Relaxed crystal structures

TiMoS3 (P21/m), relaxed in r2SCAN:
{"group": "P2_1/m", "cell": {"a": 6.14, "b": 3.286, "c": 8.735, "beta": 105.59}, "sites": [["Ti", "2e", 0.2382, 0.25, 0.4937], ["Mo", "2e", 0.3846, 0.25, 0.8762], ["S", "2e", 0.5205, 0.25, 0.33], ["S", "2e", 0.7756, 0.25, 0.9917], ["S", "2e", 0.997, 0.25, 0.6748]]}

Ti5MoZn4 (P4/mmm), relaxed in r2SCAN:
{"group": "P4/mmm", "cell": {"a": 3.184, "c": 15.356}, "sites": [["Ti", "1a", 0, 0, 0], ["Ti", "2g", 0, 0, 0.1993], ["Ti", "2g", 0, 0, 0.4042], ["Mo", "1d", 0.5, 0.5, 0.5], ["Zn", "2h", 0.5, 0.5, 0.099], ["Zn", "2h", 0.5, 0.5, 0.3019]]}

Ti2Ta3Mo4 (P-3m1), relaxed in r2SCAN:
{"group": "P-3m1", "cell": {"a": 4.565, "c": 8.21}, "sites": [["Ti", "2d", "1/3", "2/3", 0.2163], ["Ta", "1a", 0, 0, 0], ["Ta", "2d", "1/3", "2/3", 0.57], ["Mo", "2c", 0, 0, 0.3389], ["Mo", "2d", "1/3", "2/3", 0.8909]]}

Ti2Ta3Mo4 (I4/mmm), relaxed in r2SCAN:
{"group": "I4/mmm", "cell": {"a": 3.215, "c": 28.931}, "sites": [["Ta", "2a", 0, 0, 0], ["Mo", "4e", 0, 0, 0.4446], ["Ta", "4e", 0, 0, 0.1112], ["Mo", "4e", 0, 0, 0.3329], ["Ti", "4e", 0, 0, 0.2171]]}

Ti2Ta3Mo4 (I4/mmm), relaxed in r2SCAN:
{"group": "I4/mmm", "cell": {"a": 3.214, "c": 28.632}, "sites": [["Ta", "2a", 0, 0, 0], ["Mo", "4e", 0, 0, 0.4448], ["Ti", "4e", 0, 0, 0.1105], ["Mo", "4e", 0, 0, 0.3341], ["Ta", "4e", 0, 0, 0.2188]]}

TiMo (Pm-3m), no spin, relaxed in r2SCAN:
{"group": "Pm-3m", "cell": {"a": 3.154}, "sites": [["Ti", "1a", 0, 0, 0], ["Mo", "1b", 0.5, 0.5, 0.5]]}

Ti2MoB6 (P6/mmm), relaxed in r2SCAN:
{"group": "P6/mmm", "cell": {"a": 5.27, "c": 3.194}, "sites": [["Ti", "2c", "1/3", "2/3", 0], ["Mo", "1a", 0, 0, 0], ["B", "6k", 0.3355, 0, 0.5]]}

Ti2MoB6 (P6/mmm), relaxed in r2SCAN:
{"group": "P6/mmm", "cell": {"a": 3.044, "c": 9.595}, "sites": [["Mo", "1a", 0, 0, 0], ["Ti", "2e", 0, 0, 0.3302], ["B", "4h", "1/3", "2/3", 0.17], ["B", "2d", "1/3", "2/3", 0.5]]}
